Relaxed structures from a DFT study of IrCp(CO) adsorbed on Al/Ir-terminated IrAl(110)

They can include metastable forms and reference structures, such as a clean host or a free molecule. Learned potentials proposed many of the starting structures, and made any amorphous part.

A slab (Al32C6H5Ir33O), relaxed in rev-vdW-DF2 with the first 32 atoms held:
77
Lattice="10.4141 0 0 -3.4714 9.8185 0 0 0 25" pbc="T T F"
Ir 0.868 1.227 6
Al 3.471 1.227 6
Ir 6.075 1.227 6
Al 8.678 1.227 6
Al 0 3.682 6
Ir 2.603 3.682 6
Al 5.207 3.682 6
Ir 7.81 3.682 6
Ir -0.868 6.136 6
Al 1.736 6.136 6
Ir 4.339 6.136 6
Al 6.943 6.136 6
Al -1.736 8.591 6
Ir 0.868 8.591 6
Al 3.471 8.591 6
Ir 6.075 8.591 6
Al 0 0 8.126
Ir 2.603 0 8.126
Al 5.207 0 8.126
Ir 7.81 0 8.126
Ir -0.868 2.455 8.126
Al 1.736 2.455 8.126
Ir 4.339 2.455 8.126
Al 6.943 2.455 8.126
Al -1.736 4.909 8.126
Ir 0.868 4.909 8.126
Al 3.471 4.909 8.126
Ir 6.075 4.909 8.126
Ir -2.603 7.364 8.126
Al 0 7.364 8.126
Ir 2.603 7.364 8.126
Al 5.207 7.364 8.126
Ir 0.868 1.229 10.203
Al 3.484 1.234 10.246
Ir 6.114 1.205 10.23
Ir 2.61 3.678 10.193
Ir 7.777 3.697 10.211
Al 1.722 6.125 10.23
Ir 4.351 6.108 10.197
Ir -0.898 6.162 10.213
Ir 0.862 8.593 10.192
Ir 6.079 8.595 10.238
Al 8.688 1.237 10.287
Al 0.004 3.69 10.266
Al 5.204 3.667 10.3
Al 6.936 6.142 10.315
Al -1.735 8.605 10.307
Al 3.468 8.589 10.302
Ir 2.522 7.29 12.245
Ir 2.664 0.058 12.275
Ir 4.321 2.427 12.282
Ir -0.852 2.489 12.272
Ir 0.889 4.94 12.268
Al 5.074 7.277 12.348
Ir 7.753 0.054 12.43
Al -1.66 4.894 12.415
Ir 6.128 4.948 12.434
Ir 7.792 7.312 12.423
Al 0.108 0.077 12.456
Al 1.74 2.506 12.545
Al 6.919 2.485 12.488
Al 3.482 4.857 12.523
Al -0.036 7.388 12.507
Al 1.73 9.792 12.498
Ir 5.834 8.579 14.212
C 6.467 5.64 14.511
C 7.747 6.462 14.482
C 4.194 9.607 14.547
H -1.752 5.902 14.743
H 6.561 4.668 15.027
C 5.518 6.523 15.254
C 7.492 7.658 15.33
O 6.938 0.172 15.402
H 4.488 6.228 15.466
H -2.115 8.317 15.654
C 6.223 7.514 16.009
H 5.882 8.02 16.911

A slab (Al32C6H5Ir33O), relaxed in rev-vdW-DF2 with the first 32 atoms held:
77
Lattice="10.4141 0 0 -3.4714 9.8185 0 0 0 25" pbc="T T F"
Ir 0.868 1.227 6
Al 3.471 1.227 6
Ir 6.075 1.227 6
Al 8.678 1.227 6
Al 0 3.682 6
Ir 2.603 3.682 6
Al 5.207 3.682 6
Ir 7.81 3.682 6
Ir -0.868 6.136 6
Al 1.736 6.136 6
Ir 4.339 6.136 6
Al 6.943 6.136 6
Al -1.736 8.591 6
Ir 0.868 8.591 6
Al 3.471 8.591 6
Ir 6.075 8.591 6
Al 0 0 8.126
Ir 2.603 0 8.126
Al 5.207 0 8.126
Ir 7.81 0 8.126
Ir -0.868 2.455 8.126
Al 1.736 2.455 8.126
Ir 4.339 2.455 8.126
Al 6.943 2.455 8.126
Al -1.736 4.909 8.126
Ir 0.868 4.909 8.126
Al 3.471 4.909 8.126
Ir 6.075 4.909 8.126
Ir -2.603 7.364 8.126
Al 0 7.364 8.126
Ir 2.603 7.364 8.126
Al 5.207 7.364 8.126
Ir 0.858 1.233 10.189
Ir 6.098 1.212 10.23
Al 0.009 3.687 10.247
Ir 2.614 3.679 10.199
Ir 7.819 3.676 10.198
Ir -0.856 6.13 10.195
Ir 4.3 6.166 10.221
Al -1.746 8.58 10.23
Ir 0.891 8.551 10.221
Ir 6.046 8.618 10.216
Al 3.467 1.235 10.295
Al 8.676 1.236 10.325
Al 5.213 3.685 10.258
Al 1.737 6.128 10.32
Al 6.955 6.138 10.264
Al 3.473 8.612 10.332
Ir 6.076 4.924 12.25
Ir -0.96 9.759 12.244
Ir -0.802 2.521 12.288
Ir 4.354 2.512 12.294
Ir 0.842 4.867 12.293
Ir -2.595 7.402 12.265
Al 3.441 4.884 12.434
Al 5.278 7.339 12.365
Al 1.555 9.751 12.367
Ir 7.766 0.01 12.457
Al 10.376 0.037 12.479
Al 1.778 2.43 12.51
Al 7.035 2.541 12.498
Al -1.749 4.963 12.542
Al -0.023 7.309 12.512
Ir 2.639 7.413 12.484
Ir 5.847 1.152 14.229
C 3.864 7.544 14.329
C 4.599 8.868 14.473
H 4.374 6.625 14.647
C 2.486 7.772 14.718
H 5.648 8.787 14.785
H 1.879 6.96 15.121
C 4.5 1.925 15.251
C 2.442 9.091 15.419
C 3.736 9.693 15.357
O 3.674 2.401 15.917
H 7.64 0.548 16.101
H 1.733 9.233 16.234

A slab (Al32C6H5Ir33O), relaxed in rev-vdW-DF2 with the first 32 atoms held:
77
Lattice="10.4141 0 0 -3.4714 9.8185 0 0 0 25" pbc="T T F"
Ir 0.868 1.227 6
Al 3.471 1.227 6
Ir 6.075 1.227 6
Al 8.678 1.227 6
Al 0 3.682 6
Ir 2.603 3.682 6
Al 5.207 3.682 6
Ir 7.81 3.682 6
Ir -0.868 6.136 6
Al 1.736 6.136 6
Ir 4.339 6.136 6
Al 6.943 6.136 6
Al -1.736 8.591 6
Ir 0.868 8.591 6
Al 3.471 8.591 6
Ir 6.075 8.591 6
Al 0 0 8.126
Ir 2.603 0 8.126
Al 5.207 0 8.126
Ir 7.81 0 8.126
Ir -0.868 2.455 8.126
Al 1.736 2.455 8.126
Ir 4.339 2.455 8.126
Al 6.943 2.455 8.126
Al -1.736 4.909 8.126
Ir 0.868 4.909 8.126
Al 3.471 4.909 8.126
Ir 6.075 4.909 8.126
Ir -2.603 7.364 8.126
Al 0 7.364 8.126
Ir 2.603 7.364 8.126
Al 5.207 7.364 8.126
Ir 0.87 1.234 10.206
Ir 6.13 1.189 10.237
Ir 2.598 3.686 10.197
Ir 7.809 3.683 10.195
Ir 4.333 6.133 10.206
Ir -0.904 6.162 10.217
Ir 0.866 8.592 10.196
Ir 6.037 8.618 10.223
Al 3.488 1.238 10.255
Al 8.702 1.243 10.289
Al 0.002 3.706 10.256
Al 5.202 3.663 10.255
Al 1.714 6.127 10.256
Al 6.924 6.147 10.285
Al -1.751 8.605 10.286
Al 3.464 8.563 10.288
Ir 2.657 0.044 12.263
Ir 4.351 2.447 12.269
Ir -0.844 2.535 12.264
Ir 6.051 4.847 12.263
Ir 0.85 4.922 12.282
Ir 2.537 7.316 12.265
Ir 7.779 7.387 12.295
Ir 7.806 0.006 12.414
Al 0.119 0.126 12.503
Al 1.769 2.5 12.54
Al 6.945 2.459 12.486
Al 3.44 4.864 12.539
Al 8.655 4.946 12.502
Al 5.128 7.215 12.501
Al -0.043 7.373 12.505
Al 1.736 9.815 12.488
Ir 6.011 8.641 14.34
C 7.804 0.049 14.402
H -2.113 6.873 15.143
O 7.208 0.508 15.324
C 7.518 7.488 15.573
H 5.829 6.021 15.843
H -1.897 9.501 15.755
C -2.774 8.88 15.922
C 6.213 7.029 15.97
C 5.519 8.143 16.514
C 6.403 9.288 16.49
H 9.621 0.47 16.831
H 4.493 8.148 16.875

A slab (Al32C6H5Ir33O), relaxed in rev-vdW-DF2 with the first 32 atoms held:
77
Lattice="10.4141 0 0 -3.4714 9.8185 0 0 0 25" pbc="T T F"
Ir 0.868 1.227 6
Al 3.471 1.227 6
Ir 6.075 1.227 6
Al 8.678 1.227 6
Al 0 3.682 6
Ir 2.603 3.682 6
Al 5.207 3.682 6
Ir 7.81 3.682 6
Ir -0.868 6.136 6
Al 1.736 6.136 6
Ir 4.339 6.136 6
Al 6.943 6.136 6
Al -1.736 8.591 6
Ir 0.868 8.591 6
Al 3.471 8.591 6
Ir 6.075 8.591 6
Al 0 0 8.126
Ir 2.603 0 8.126
Al 5.207 0 8.126
Ir 7.81 0 8.126
Ir -0.868 2.455 8.126
Al 1.736 2.455 8.126
Ir 4.339 2.455 8.126
Al 6.943 2.455 8.126
Al -1.736 4.909 8.126
Ir 0.868 4.909 8.126
Al 3.471 4.909 8.126
Ir 6.075 4.909 8.126
Ir -2.603 7.364 8.126
Al 0 7.364 8.126
Ir 2.603 7.364 8.126
Al 5.207 7.364 8.126
Ir 0.879 1.199 10.197
Al 8.664 1.215 10.23
Ir 6.044 1.253 10.213
Ir 2.607 3.686 10.238
Ir 7.805 3.684 10.192
Ir -0.829 6.114 10.23
Ir 4.339 6.138 10.203
Al 6.955 6.143 10.246
Ir 0.834 8.606 10.211
Ir 6.081 8.587 10.193
Al 3.465 1.233 10.314
Al -0.004 3.679 10.302
Al 5.207 3.695 10.308
Al 1.745 6.146 10.287
Al -1.739 8.575 10.3
Al 3.475 8.599 10.266
Ir 9.464 2.381 12.245
Ir 7.832 0.03 12.268
Al 1.602 2.368 12.348
Ir 6.135 4.967 12.275
Ir 7.792 7.335 12.281
Ir 2.619 7.398 12.272
Ir 2.655 0.038 12.433
Ir 4.32 2.401 12.424
Ir 0.811 4.962 12.43
Al 1.811 9.802 12.415
Al 6.906 2.478 12.507
Al 8.672 4.882 12.498
Al 3.58 4.985 12.457
Al -0.024 7.394 12.487
Al 5.211 7.415 12.545
Al 6.953 9.766 12.523
Ir 2.363 3.668 14.213
C 2.989 0.728 14.51
C 4.27 1.548 14.483
C 0.724 4.703 14.545
H 5.184 0.986 14.744
H -0.392 9.574 15.026
C 2.04 1.613 15.251
C 4.017 2.743 15.332
O 0.001 5.089 15.402
H 1.009 1.321 15.461
H 4.825 3.4 15.658
C 2.746 2.601 16.009
H 2.405 3.107 16.911

A slab (Al32C6H5Ir33O), relaxed in rev-vdW-DF2 with the first 32 atoms held:
77
Lattice="10.4141 0 0 -3.4714 9.8185 0 0 0 25" pbc="T T F"
Ir 0.868 1.227 6
Al 3.471 1.227 6
Ir 6.075 1.227 6
Al 8.678 1.227 6
Al 0 3.682 6
Ir 2.603 3.682 6
Al 5.207 3.682 6
Ir 7.81 3.682 6
Ir -0.868 6.136 6
Al 1.736 6.136 6
Ir 4.339 6.136 6
Al 6.943 6.136 6
Al -1.736 8.591 6
Ir 0.868 8.591 6
Al 3.471 8.591 6
Ir 6.075 8.591 6
Al 0 0 8.126
Ir 2.603 0 8.126
Al 5.207 0 8.126
Ir 7.81 0 8.126
Ir -0.868 2.455 8.126
Al 1.736 2.455 8.126
Ir 4.339 2.455 8.126
Al 6.943 2.455 8.126
Al -1.736 4.909 8.126
Ir 0.868 4.909 8.126
Al 3.471 4.909 8.126
Ir 6.075 4.909 8.126
Ir -2.603 7.364 8.126
Al 0 7.364 8.126
Ir 2.603 7.364 8.126
Al 5.207 7.364 8.126
Ir 0.861 1.232 10.197
Ir 6.108 1.215 10.226
Ir 2.597 3.685 10.193
Ir 7.817 3.684 10.192
Ir -0.87 6.135 10.194
Ir 4.317 6.157 10.222
Ir 0.865 8.578 10.2
Ir 6.026 8.61 10.235
Al 3.471 1.23 10.276
Al 8.686 1.239 10.302
Al 0.002 3.691 10.26
Al 5.205 3.685 10.253
Al 1.724 6.135 10.275
Al 6.939 6.146 10.277
Al -1.748 8.594 10.251
Al 3.454 8.587 10.288
Ir -0.847 2.51 12.28
Ir 4.347 2.481 12.267
Ir 0.862 4.914 12.279
Ir 6.057 4.893 12.262
Ir -2.582 7.398 12.267
Ir 2.576 7.439 12.349
Ir -0.907 9.814 12.27
Ir 7.742 0.046 12.436
Al 5.098 0.033 12.468
Al 10.397 0.027 12.476
Al 1.756 2.462 12.52
Al 6.945 2.513 12.517
Al 3.45 4.92 12.469
Al 8.659 4.947 12.514
Al 5.285 7.326 12.55
Al -0.001 7.367 12.533
C 7.324 0.31 14.416
Ir 3.955 8.158 14.565
O 7.162 1.247 15.149
H 5.408 5.586 15.21
H 2.712 5.62 15.507
C 4.827 6.371 15.693
C 3.401 6.393 15.84
C 5.344 7.588 16.25
H 6.39 7.882 16.28
C 3.037 7.59 16.552
H 2.028 7.887 16.826
C 4.236 8.329 16.786
H 4.294 9.309 17.253
